Relaxed structures from a DFT study of Ti(NMe2)4 adsorbed on bare amorphous InGaZnO4

They can include metastable forms and reference structures, such as a clean host or a free molecule. Learned potentials proposed many of the starting structures, and made any amorphous part.

A slab (C8Ga12H30In12N4O51TiZn12), relaxed in r2SCAN+rVV10 with the first 49 atoms held:
130
Lattice="10.829 0 0 0.3179 10.7511 0 0 0 35" pbc="T T F"
H 6.159 1.301 5.038
H 9.985 6.903 5
O 6.706 1.677 5.732
H 1.831 8.44 5.737
O 10.09 6.826 5.95
O 8.868 9.608 6.05
H 6.772 5.285 6.134
O 2.513 8.651 6.381
H 3.297 10.146 6.561
Zn 3.717 7.121 6.902
Zn 6.086 3.032 7.03
O 6.423 4.947 6.963
O 2.601 5.678 7.016
In 7.698 0.346 7.124
Zn 0.766 6.134 7.088
Ga 9.493 8.29 7.071
O 3.888 10.652 7.162
O 5.386 7.717 7.442
O 4.489 2.702 8.114
O 0.259 7.92 8.051
O 1.716 3.176 8.243
Zn 1.709 9.127 8.236
Ga 4.83 9.322 8.173
O 7.258 2.042 8.269
In 2.622 1.39 8.402
H 9.552 5.044 8.396
O 10.501 5.272 8.447
O 6.345 10.305 8.376
O 8.415 7.617 8.45
In 3.377 4.463 8.578
In 6.727 6.307 8.645
O 9.246 10.389 8.787
O 0.994 0.127 8.881
O 3.435 8.629 9.243
In 5.629 1.426 9.6
O 8.09 4.944 9.619
O 4.987 5.459 9.582
Ga 10.218 0.599 9.681
O 9.913 2.411 9.734
Zn 8.079 2.971 9.749
In 10.23 7.105 9.838
In 7.68 9.351 9.783
In 0.573 3.853 9.89
O 3.678 0.929 10.12
O 2.184 5.177 10.183
Zn 4.381 7.154 10.381
O 6.287 7.765 10.385
O 6.467 2.804 10.964
Zn 2.419 8.977 10.968
O 6.563 0.076 10.976
O 0.592 8.454 10.958
O 10.431 5.536 11.197
O 8.811 8.299 11.242
Zn 5.702 4.559 11.284
O 1.519 2.468 11.436
Ga 8.693 5.008 11.419
O 9.996 0.315 11.527
Ga 2.953 1.27 11.803
O 3.214 7.3 11.91
Ga 7.093 7.522 12.136
Ga 10.203 9.292 12.08
In 2.381 5.362 12.223
O 7.147 5.665 12.155
O 9.033 3.436 12.312
O 2.893 10.257 12.285
O 4.278 4.569 12.617
In 6.496 1.189 12.652
In 10.668 2.031 12.654
O 4.407 1.677 12.881
O 5.782 8.414 13.207
Zn 3.914 8.517 13.294
O 8.199 7.787 13.657
Ga 4.738 3.272 13.837
O 1.235 4.614 13.791
O 10.726 9.553 13.847
O 1.401 1.474 14.034
O 6.575 2.899 13.961
Ga 8.315 3.401 14.046
Zn 1.869 10.384 13.976
O 7.671 10.628 14.06
O 9.431 1.972 14.398
Ga 6.94 9 14.571
Zn 0.903 8.031 14.725
O 2.589 8.737 14.664
Zn 9.127 0.101 14.836
O 8.882 4.957 14.912
Ga 8.767 6.859 15.09
In 2.016 3.038 15.217
Ga 10.795 4.95 15.155
H 4.209 10.499 15.277
O 3.969 3.292 15.449
O 10.602 6.773 15.402
H 5.301 0.796 15.495
C 5.051 10.736 15.941
N 5.893 9.558 16.146
O 7.985 8.132 16.161
H 4.151 8.344 16.243
H 7.143 1.753 16.396
O 0.582 3.827 16.393
H 0.76 9.719 16.696
H 5.642 7.563 16.817
C 5.089 8.501 16.787
N 9.609 10.502 16.829
H 4.317 0.341 16.89
H 10.298 8.491 16.884
H 10.797 1.218 17.106
H 9.18 1.867 17.078
C 10.62 9.488 17.172
H 5.685 2.238 17.252
C 9.764 1.02 17.417
C 6.707 1.864 17.394
Ti 7.72 9.713 17.36
H 4.831 8.79 17.816
H 7.272 2.642 17.928
N 6.736 0.609 18.125
H 7.188 6.876 18.23
H 10.808 9.482 18.252
H 9.74 0.978 18.512
N 7.916 8.706 18.949
C 7.667 7.29 19.115
H 4.967 1.076 19.175
H 8.605 6.743 19.283
C 5.997 0.74 19.363
H 8.811 10.33 19.94
H 6.271 10.542 19.895
H 6.459 1.491 20.023
H 7.017 7.104 19.981
C 8.597 9.271 20.097
H 9.546 8.751 20.287
H 7.987 9.18 21.006

A slab (C8Ga12H30In12N4O51TiZn12), relaxed in r2SCAN+rVV10 with the first 49 atoms held:
130
Lattice="10.829 0 0 0.3179 10.7511 0 0 0 35" pbc="T T F"
H 6.159 1.301 5.038
H 9.985 6.903 5
O 6.706 1.677 5.732
H 1.831 8.44 5.737
O 10.09 6.826 5.95
O 8.868 9.608 6.05
H 6.772 5.285 6.134
O 2.513 8.651 6.381
H 3.297 10.146 6.561
Zn 3.717 7.121 6.902
Zn 6.086 3.032 7.03
O 6.423 4.947 6.963
O 2.601 5.678 7.016
In 7.698 0.346 7.124
Zn 0.766 6.134 7.088
Ga 9.493 8.29 7.071
O 3.888 10.652 7.162
O 5.386 7.717 7.442
O 4.489 2.702 8.114
O 0.259 7.92 8.051
O 1.716 3.176 8.243
Zn 1.709 9.127 8.236
Ga 4.83 9.322 8.173
O 7.258 2.042 8.269
In 2.622 1.39 8.402
H 9.552 5.044 8.396
O 10.501 5.272 8.447
O 6.345 10.305 8.376
O 8.415 7.617 8.45
In 3.377 4.463 8.578
In 6.727 6.307 8.645
O 9.246 10.389 8.787
O 0.994 0.127 8.881
O 3.435 8.629 9.243
In 5.629 1.426 9.6
O 8.09 4.944 9.619
O 4.987 5.459 9.582
Ga 10.218 0.599 9.681
O 9.913 2.411 9.734
Zn 8.079 2.971 9.749
In 10.23 7.105 9.838
In 7.68 9.351 9.783
In 0.573 3.853 9.89
O 3.678 0.929 10.12
O 2.184 5.177 10.183
Zn 4.381 7.154 10.381
O 6.287 7.765 10.385
O 6.467 2.804 10.964
Zn 2.419 8.977 10.968
O 0.572 8.482 10.933
O 6.598 0.096 10.964
O 10.424 5.545 11.197
Zn 5.71 4.567 11.287
O 8.777 8.314 11.334
O 1.524 2.465 11.424
Ga 8.689 5.007 11.427
O 9.999 0.339 11.529
Ga 2.955 1.275 11.806
O 3.203 7.293 11.907
Ga 7.088 7.544 12.149
Ga 10.213 9.324 12.082
In 2.386 5.343 12.222
O 7.149 5.689 12.151
O 9.036 3.446 12.335
O 2.869 10.265 12.276
In 6.524 1.224 12.629
O 4.286 4.566 12.616
In 10.684 2.054 12.668
O 4.418 1.665 12.884
O 5.759 8.588 13.066
Zn 3.899 8.565 13.248
O 1.23 4.524 13.745
Ga 4.745 3.266 13.837
O 8.001 7.742 13.846
O 10.727 9.55 13.847
O 6.584 2.928 13.927
O 1.425 1.475 14.026
Zn 1.867 10.39 13.986
Ga 8.327 3.395 14.083
O 7.694 10.674 14.064
O 9.446 1.963 14.409
Ga 6.863 9.097 14.479
Zn 0.948 8.03 14.686
O 2.623 8.752 14.656
Zn 9.152 0.101 14.907
O 8.891 4.943 14.949
Ga 10.809 4.909 15.112
In 2.037 3.016 15.237
Ga 8.804 6.85 15.197
O 10.662 6.731 15.258
O 3.988 3.283 15.452
H 4.934 0.419 15.57
H 4.038 9.891 15.801
H 6.728 1.38 15.913
H 4.583 7.716 16.072
N 6.026 9.286 16.206
C 4.968 10.32 16.187
O 0.605 3.831 16.387
O 8.364 8.033 16.48
H 0.985 9.833 16.623
C 5.415 8.033 16.711
H 6.159 7.241 16.773
H 10.621 8.491 16.765
C 6.647 1.722 16.945
N 9.775 10.427 16.86
H 10.846 1.267 17.111
H 5.635 2.126 17.08
H 7.336 2.575 17.065
C 10.88 9.493 17.101
H 9.171 1.752 17.243
H 4.79 10.688 17.202
Ti 7.87 9.597 17.423
C 9.863 0.953 17.482
H 5.005 8.204 17.713
N 6.968 0.663 17.88
H 11.1 9.431 18.175
H 9.929 0.849 18.572
H 9.483 7.585 18.827
N 7.795 8.793 19.136
C 7.058 1.222 19.216
H 7.743 2.083 19.233
H 8.076 6.728 19.469
C 8.636 7.674 19.505
H 6.079 1.59 19.561
H 5.974 9.706 19.656
H 7.426 0.49 19.933
H 6.081 7.979 20.048
C 6.646 8.921 20.007
H 9.021 7.797 20.526
H 6.947 9.169 21.035

A slab (C8Ga12H30In12N4O51TiZn12), relaxed in r2SCAN+rVV10 with the first 49 atoms held:
130
Lattice="10.829 0 0 0.3179 10.7511 0 0 0 35" pbc="T T F"
H 6.159 1.301 5.038
H 9.985 6.903 5
O 6.706 1.677 5.732
H 1.831 8.44 5.737
O 10.09 6.826 5.95
O 8.868 9.608 6.05
H 6.772 5.285 6.134
O 2.513 8.651 6.381
H 3.297 10.146 6.561
Zn 3.717 7.121 6.902
Zn 6.086 3.032 7.03
O 6.423 4.947 6.963
O 2.601 5.678 7.016
In 7.698 0.346 7.124
Zn 0.766 6.134 7.088
Ga 9.493 8.29 7.071
O 3.888 10.652 7.162
O 5.386 7.717 7.442
O 4.489 2.702 8.114
O 0.259 7.92 8.051
O 1.716 3.176 8.243
Zn 1.709 9.127 8.236
Ga 4.83 9.322 8.173
O 7.258 2.042 8.269
In 2.622 1.39 8.402
H 9.552 5.044 8.396
O 10.501 5.272 8.447
O 6.345 10.305 8.376
O 8.415 7.617 8.45
In 3.377 4.463 8.578
In 6.727 6.307 8.645
O 9.246 10.389 8.787
O 0.994 0.127 8.881
O 3.435 8.629 9.243
In 5.629 1.426 9.6
O 8.09 4.944 9.619
O 4.987 5.459 9.582
Ga 10.218 0.599 9.681
O 9.913 2.411 9.734
Zn 8.079 2.971 9.749
In 10.23 7.105 9.838
In 7.68 9.351 9.783
In 0.573 3.853 9.89
O 3.678 0.929 10.12
O 2.184 5.177 10.183
Zn 4.381 7.154 10.381
O 6.287 7.765 10.385
O 6.467 2.804 10.964
Zn 2.419 8.977 10.968
O 6.581 0.095 10.939
O 0.582 8.464 10.939
O 10.414 5.533 11.199
Zn 5.698 4.57 11.287
O 8.774 8.311 11.336
O 1.551 2.494 11.412
Ga 8.674 5.015 11.438
O 10.03 0.334 11.543
Ga 2.954 1.27 11.799
O 3.228 7.309 11.912
O 7.121 5.687 12.139
Ga 10.207 9.303 12.056
In 2.405 5.37 12.222
Ga 7.073 7.556 12.222
O 8.987 3.374 12.252
O 2.88 10.264 12.274
In 6.481 1.247 12.582
In 10.707 2.112 12.616
O 4.288 4.559 12.64
O 4.403 1.667 12.88
O 5.793 8.623 13.197
Zn 3.927 8.567 13.274
O 1.244 4.616 13.768
O 10.715 9.545 13.842
O 7.774 10.66 13.836
Ga 4.73 3.246 13.855
O 8.01 7.669 13.878
O 1.413 1.475 13.996
O 6.576 2.896 13.97
Ga 8.32 3.398 14.024
Zn 1.882 10.383 13.979
Zn 9.202 0.19 14.435
O 9.516 2.032 14.434
O 2.506 8.688 14.584
Ga 6.992 9.179 14.592
O 8.962 4.955 14.7
Zn 0.832 7.995 14.752
H 5.804 6.229 14.866
H 4.106 6.731 14.861
Ga 10.784 5.003 15.11
In 1.975 3.038 15.227
H 4.104 0.321 15.422
Ga 8.645 6.825 15.389
O 3.943 3.198 15.457
C 4.909 6.311 15.492
O 10.541 6.802 15.506
H 4.578 5.303 15.777
H 4.012 9.384 15.841
H 6.25 1.219 16.007
C 4.6 10.248 16.133
O 8.145 8.589 16.185
N 6.018 9.913 16.201
O 0.585 3.906 16.382
H 6.55 4.725 16.475
H 7.489 0.171 16.732
C 6.417 0.362 16.67
N 5.132 7.142 16.651
H 3.085 7.605 16.817
N 7.88 6.247 17.122
H 4.239 10.593 17.112
H 8.045 4.138 17.22
Ti 6.67 8.104 17.239
C 7.276 4.919 17.261
C 3.922 7.269 17.444
H 6.058 0.636 17.67
H 3.64 6.309 17.899
H 9.726 5.581 17.973
C 8.963 6.355 18.122
H 9.447 7.33 18.057
H 6.761 4.833 18.225
H 4.045 8.009 18.24
H 8.365 9.832 18.793
H 8.55 6.236 19.131
N 6.76 8.511 19.092
C 7.796 9.383 19.608
H 5.346 7.099 19.747
C 6.029 7.848 20.149
H 8.498 8.829 20.248
H 7.368 10.196 20.21
H 5.443 8.56 20.747
H 6.718 7.333 20.834

A slab (C8Ga12H30In12N4O51TiZn12), relaxed in r2SCAN+rVV10 with the first 49 atoms held:
130
Lattice="10.829 0 0 0.3179 10.7511 0 0 0 35" pbc="T T F"
H 6.159 1.301 5.038
H 9.985 6.903 5
O 6.706 1.677 5.732
H 1.831 8.44 5.737
O 10.09 6.826 5.95
O 8.868 9.608 6.05
H 6.772 5.285 6.134
O 2.513 8.651 6.381
H 3.297 10.146 6.561
Zn 3.717 7.121 6.902
Zn 6.086 3.032 7.03
O 6.423 4.947 6.963
O 2.601 5.678 7.016
In 7.698 0.346 7.124
Zn 0.766 6.134 7.088
Ga 9.493 8.29 7.071
O 3.888 10.652 7.162
O 5.386 7.717 7.442
O 4.489 2.702 8.114
O 0.259 7.92 8.051
O 1.716 3.176 8.243
Zn 1.709 9.127 8.236
Ga 4.83 9.322 8.173
O 7.258 2.042 8.269
In 2.622 1.39 8.402
H 9.552 5.044 8.396
O 10.501 5.272 8.447
O 6.345 10.305 8.376
O 8.415 7.617 8.45
In 3.377 4.463 8.578
In 6.727 6.307 8.645
O 9.246 10.389 8.787
O 0.994 0.127 8.881
O 3.435 8.629 9.243
In 5.629 1.426 9.6
O 8.09 4.944 9.619
O 4.987 5.459 9.582
Ga 10.218 0.599 9.681
O 9.913 2.411 9.734
Zn 8.079 2.971 9.749
In 10.23 7.105 9.838
In 7.68 9.351 9.783
In 0.573 3.853 9.89
O 3.678 0.929 10.12
O 2.184 5.177 10.183
Zn 4.381 7.154 10.381
O 6.287 7.765 10.385
O 6.467 2.804 10.964
Zn 2.419 8.977 10.968
O 6.544 0.075 10.938
O 0.568 8.457 10.982
O 10.422 5.536 11.196
Zn 5.718 4.574 11.283
O 1.541 2.462 11.397
Ga 8.696 4.986 11.428
O 8.765 8.321 11.351
O 10.03 0.315 11.521
Ga 2.962 1.263 11.819
O 3.24 7.31 11.925
Ga 10.2 9.321 12.124
In 2.432 5.361 12.216
O 7.166 5.681 12.168
Ga 7.109 7.53 12.161
O 9.018 3.368 12.252
O 2.899 10.244 12.293
In 6.513 1.26 12.565
In 10.722 2.021 12.631
O 4.32 4.568 12.627
O 4.427 1.678 12.882
O 5.804 8.543 13.167
Zn 3.913 8.56 13.306
O 7.872 10.666 13.742
O 1.285 4.584 13.75
Ga 4.769 3.264 13.855
O 8.126 7.711 13.875
O 10.732 9.586 13.895
O 1.515 1.49 13.974
O 6.604 2.886 13.965
Ga 8.361 3.301 14.013
Zn 1.899 10.393 14.021
O 9.559 1.966 14.39
Ga 7.051 9.179 14.376
Zn 0.897 8.038 14.737
O 2.592 8.741 14.696
O 8.969 4.835 14.803
Zn 9.129 0.132 14.888
Ga 10.849 4.947 15.083
In 2.057 3.03 15.228
Ga 8.671 6.642 15.207
O 10.555 6.767 15.311
O 4.004 3.317 15.462
O 7.089 9.232 16.155
H 5.976 7.22 16.304
O 0.634 3.875 16.375
H 6.895 0.986 16.516
H 6.317 5.493 16.611
H 8.207 2.178 16.655
N 8.817 0.145 16.872
H 10.425 1.538 16.897
C 6.503 6.521 16.95
C 7.819 1.226 17.041
N 7.958 6.822 16.979
C 10.088 0.641 17.435
H 0.252 7.222 17.364
H 0.343 10.616 17.372
H 8.276 4.808 17.6
Ti 8.231 9.036 17.573
H 5.603 10.314 17.743
H 9.663 5.876 17.841
C 8.579 5.825 17.876
H 6.091 6.62 17.959
H 7.592 1.379 18.105
H 1.16 8.51 18.173
C 0.301 7.824 18.267
H 9.977 0.927 18.487
N 9.903 8.552 18.492
C 5.658 9.881 18.739
H 4.841 9.151 18.843
H 8.259 6.012 18.905
N 6.947 9.246 18.955
H 0.533 7.154 19.109
H 5.487 10.674 19.479
C 10.061 9.331 19.714
H 10.99 9.917 19.698
H 9.234 10.028 19.869
C 7.013 8.642 20.269
H 6.161 7.963 20.418
H 7.928 8.064 20.392
H 10.112 8.672 20.595
H 6.969 9.397 21.068

A slab (C8Ga12H30In12N4O51TiZn12), relaxed in r2SCAN+rVV10 with the first 49 atoms held:
130
Lattice="10.829 0 0 0.3179 10.7511 0 0 0 35" pbc="T T F"
H 6.159 1.301 5.038
H 9.985 6.903 5
O 6.706 1.677 5.732
H 1.831 8.44 5.737
O 10.09 6.826 5.95
O 8.868 9.608 6.05
H 6.772 5.285 6.134
O 2.513 8.651 6.381
H 3.297 10.146 6.561
Zn 3.717 7.121 6.902
Zn 6.086 3.032 7.03
O 6.423 4.947 6.963
O 2.601 5.678 7.016
In 7.698 0.346 7.124
Zn 0.766 6.134 7.088
Ga 9.493 8.29 7.071
O 3.888 10.652 7.162
O 5.386 7.717 7.442
O 4.489 2.702 8.114
O 0.259 7.92 8.051
O 1.716 3.176 8.243
Zn 1.709 9.127 8.236
Ga 4.83 9.322 8.173
O 7.258 2.042 8.269
In 2.622 1.39 8.402
H 9.552 5.044 8.396
O 10.501 5.272 8.447
O 6.345 10.305 8.376
O 8.415 7.617 8.45
In 3.377 4.463 8.578
In 6.727 6.307 8.645
O 9.246 10.389 8.787
O 0.994 0.127 8.881
O 3.435 8.629 9.243
In 5.629 1.426 9.6
O 8.09 4.944 9.619
O 4.987 5.459 9.582
Ga 10.218 0.599 9.681
O 9.913 2.411 9.734
Zn 8.079 2.971 9.749
In 10.23 7.105 9.838
In 7.68 9.351 9.783
In 0.573 3.853 9.89
O 3.678 0.929 10.12
O 2.184 5.177 10.183
Zn 4.381 7.154 10.381
O 6.287 7.765 10.385
O 6.467 2.804 10.964
Zn 2.419 8.977 10.968
O 6.575 0.092 10.939
O 0.565 8.478 10.942
O 10.424 5.541 11.197
Zn 5.72 4.579 11.291
O 1.527 2.473 11.414
Ga 8.695 4.996 11.43
O 8.763 8.314 11.364
O 10.009 0.331 11.524
Ga 2.952 1.273 11.81
O 3.209 7.297 11.909
Ga 10.206 9.323 12.093
In 2.412 5.343 12.221
O 7.171 5.695 12.174
Ga 7.102 7.547 12.174
O 9.027 3.408 12.307
O 2.877 10.259 12.281
In 6.503 1.255 12.581
O 4.313 4.573 12.632
In 10.698 2.037 12.654
O 4.414 1.682 12.877
O 5.763 8.55 13.093
Zn 3.892 8.553 13.272
O 1.27 4.568 13.768
O 7.75 10.644 13.833
Ga 4.757 3.265 13.857
O 8.029 7.753 13.946
O 10.731 9.56 13.855
O 1.468 1.488 13.993
O 6.593 2.893 13.97
Zn 1.876 10.396 14.002
Ga 8.343 3.34 14.062
O 9.489 1.942 14.41
Ga 6.891 9.156 14.443
Zn 0.916 8.025 14.702
O 2.595 8.754 14.671
Zn 9.082 0.086 14.813
O 8.937 4.873 14.895
Ga 10.841 4.932 15.123
In 2.05 3.017 15.24
Ga 8.727 6.71 15.24
O 10.608 6.754 15.306
O 3.999 3.276 15.467
H 4.391 0.038 15.651
H 5.966 0.805 15.87
H 4.404 8.46 15.984
N 6.293 9.451 16.209
C 5.314 0.019 16.253
O 0.604 3.818 16.383
H 0.261 0.358 16.582
H 5.741 7.438 16.587
C 5.299 8.434 16.617
H 0.394 9.339 16.727
O 8.156 7.352 16.816
N 9.399 10.425 16.78
C 10.839 10.303 17.072
H 7.555 1.084 17.23
H 9.184 1.775 17.151
H 5.031 0.266 17.28
C 8.604 0.897 17.463
H 4.983 8.631 17.645
H 10.536 7.038 17.706
Ti 8.199 8.913 17.719
H 11.035 10.356 18.147
H 8.717 0.804 18.554
C 10.65 7.48 18.694
H 0.817 7.95 18.748
N 9.592 8.429 18.972
N 6.915 9.214 19.112
H 6.367 0.55 19.183
H 6.93 7.125 19.336
H 10.646 6.667 19.434
H 5.252 10.389 19.672
C 6.353 10.401 19.701
C 6.523 8.015 19.822
H 5.429 7.906 19.859
C 9.741 8.961 20.308
H 10.684 9.521 20.418
H 8.92 9.632 20.556
H 6.64 10.5 20.76
H 6.889 8.027 20.86
H 9.77 8.154 21.055

A slab (C8Ga12H30In12N4O51TiZn12), relaxed in r2SCAN+rVV10 with the first 49 atoms held:
130
Lattice="10.829 0 0 0.3179 10.7511 0 0 0 35" pbc="T T F"
H 6.159 1.301 5.038
H 9.985 6.903 5
O 6.706 1.677 5.732
H 1.831 8.44 5.737
O 10.09 6.826 5.95
O 8.868 9.608 6.05
H 6.772 5.285 6.134
O 2.513 8.651 6.381
H 3.297 10.146 6.561
Zn 3.717 7.121 6.902
Zn 6.086 3.032 7.03
O 6.423 4.947 6.963
O 2.601 5.678 7.016
In 7.698 0.346 7.124
Zn 0.766 6.134 7.088
Ga 9.493 8.29 7.071
O 3.888 10.652 7.162
O 5.386 7.717 7.442
O 4.489 2.702 8.114
O 0.259 7.92 8.051
O 1.716 3.176 8.243
Zn 1.709 9.127 8.236
Ga 4.83 9.322 8.173
O 7.258 2.042 8.269
In 2.622 1.39 8.402
H 9.552 5.044 8.396
O 10.501 5.272 8.447
O 6.345 10.305 8.376
O 8.415 7.617 8.45
In 3.377 4.463 8.578
In 6.727 6.307 8.645
O 9.246 10.389 8.787
O 0.994 0.127 8.881
O 3.435 8.629 9.243
In 5.629 1.426 9.6
O 8.09 4.944 9.619
O 4.987 5.459 9.582
Ga 10.218 0.599 9.681
O 9.913 2.411 9.734
Zn 8.079 2.971 9.749
In 10.23 7.105 9.838
In 7.68 9.351 9.783
In 0.573 3.853 9.89
O 3.678 0.929 10.12
O 2.184 5.177 10.183
Zn 4.381 7.154 10.381
O 6.287 7.765 10.385
O 6.467 2.804 10.964
Zn 2.419 8.977 10.968
O 0.562 8.481 10.941
O 6.602 0.106 10.952
O 10.428 5.548 11.191
Zn 5.724 4.58 11.294
O 1.506 2.419 11.379
Ga 8.688 5.033 11.415
O 8.756 8.325 11.4
O 10.008 0.321 11.538
Ga 2.932 1.259 11.793
O 3.195 7.299 11.904
Ga 10.235 9.307 12.129
In 2.389 5.368 12.211
O 7.167 5.723 12.175
Ga 7.054 7.586 12.17
O 9.015 3.447 12.285
O 2.827 10.267 12.281
In 6.45 1.243 12.608
In 10.688 2.065 12.645
O 4.298 4.607 12.621
O 4.365 1.701 12.889
O 5.685 8.65 12.967
Zn 3.842 8.526 13.312
O 1.216 4.355 13.591
Ga 4.721 3.3 13.844
O 6.548 2.931 13.943
O 10.672 9.582 13.926
Ga 8.289 3.392 14.014
O 7.812 7.791 13.977
Zn 1.847 10.356 13.994
O 7.57 10.713 14.045
O 1.365 1.443 14.062
O 9.421 1.989 14.369
Ga 6.656 9.192 14.47
Zn 9.048 0.128 14.746
O 10.673 6.732 14.667
O 2.627 8.78 14.739
O 8.9 4.901 14.899
Ga 10.839 4.923 14.903
Ga 8.849 6.776 14.993
In 2.025 2.997 15.202
Zn 0.898 8.2 15.173
O 3.96 3.339 15.459
H 5.121 0.553 15.977
H 3.979 10.294 16.047
N 5.836 9.242 16.121
O 0.63 3.977 16.294
H 4.334 7.732 16.303
C 5.012 10.4 16.419
H 6.015 7.186 16.494
H 0.309 0.743 16.599
O 8.746 7.642 16.632
C 5.327 8.012 16.691
N 9.156 0.029 16.806
H 7.546 1.425 16.765
H 9.947 2.004 16.804
C 10.22 0.998 17.134
H 7.406 10.522 17.194
C 7.862 0.534 17.322
H 1.84 6.472 17.32
N 0.724 8.29 17.263
H 10.919 6.254 17.388
Ti 9.651 8.874 17.475
H 1.735 10.14 17.546
H 4.954 10.561 17.508
H 2.768 8.722 17.559
C 0.908 6.893 17.714
H 5.242 8.106 17.785
C 1.791 9.102 17.866
H 10.427 1.036 18.212
H 7.946 0.804 18.381
H 0.954 6.857 18.809
H 1.734 9.063 18.962
H 7.865 7.153 19.128
N 9.206 8.749 19.301
H 10.487 10.347 19.787
C 8.269 7.815 19.892
C 9.773 9.668 20.263
H 7.434 8.348 20.368
H 8.756 7.205 20.664
H 8.996 10.283 20.738
H 10.308 9.132 21.059

The free adsorbate (C8H24N4Ti), relaxed in r2SCAN+rVV10:
37
C8H24N4Ti
Ti -0.012 -0.021 0
C -2.493 -0.805 -1.155
N -1.106 -0.542 -1.475
C -0.83 -0.629 -2.887
H -3.17 -0.11 -1.676
H -2.79 -1.826 -1.436
H -2.67 -0.693 -0.08
H -1.058 -1.631 -3.282
H 0.221 -0.416 -3.08
H -1.435 0.088 -3.462
C -0.867 1.676 2.342
N -0.824 1.452 0.917
C -1.556 2.462 0.184
H -1.901 1.682 2.721
H -0.322 0.893 2.872
H -0.42 2.645 2.611
H -1.524 2.259 -0.889
H -1.134 3.465 0.349
H -2.613 2.502 0.49
C -0.411 -2.77 1.249
N 0.26 -1.494 1.196
C 1.338 -1.4 2.156
H -0.857 -2.953 2.238
H 0.284 -3.601 1.051
H -1.207 -2.817 0.505
H 1.851 -0.438 2.069
H 0.971 -1.491 3.19
H 2.087 -2.192 2.005
C 2.213 1.905 -0.769
N 1.669 0.572 -0.687
C 2.608 -0.436 -1.13
H 1.483 2.635 -0.419
H 3.123 2.011 -0.157
H 2.491 2.164 -1.802
H 2.173 -1.436 -1.038
H 2.891 -0.29 -2.183
H 3.536 -0.418 -0.537
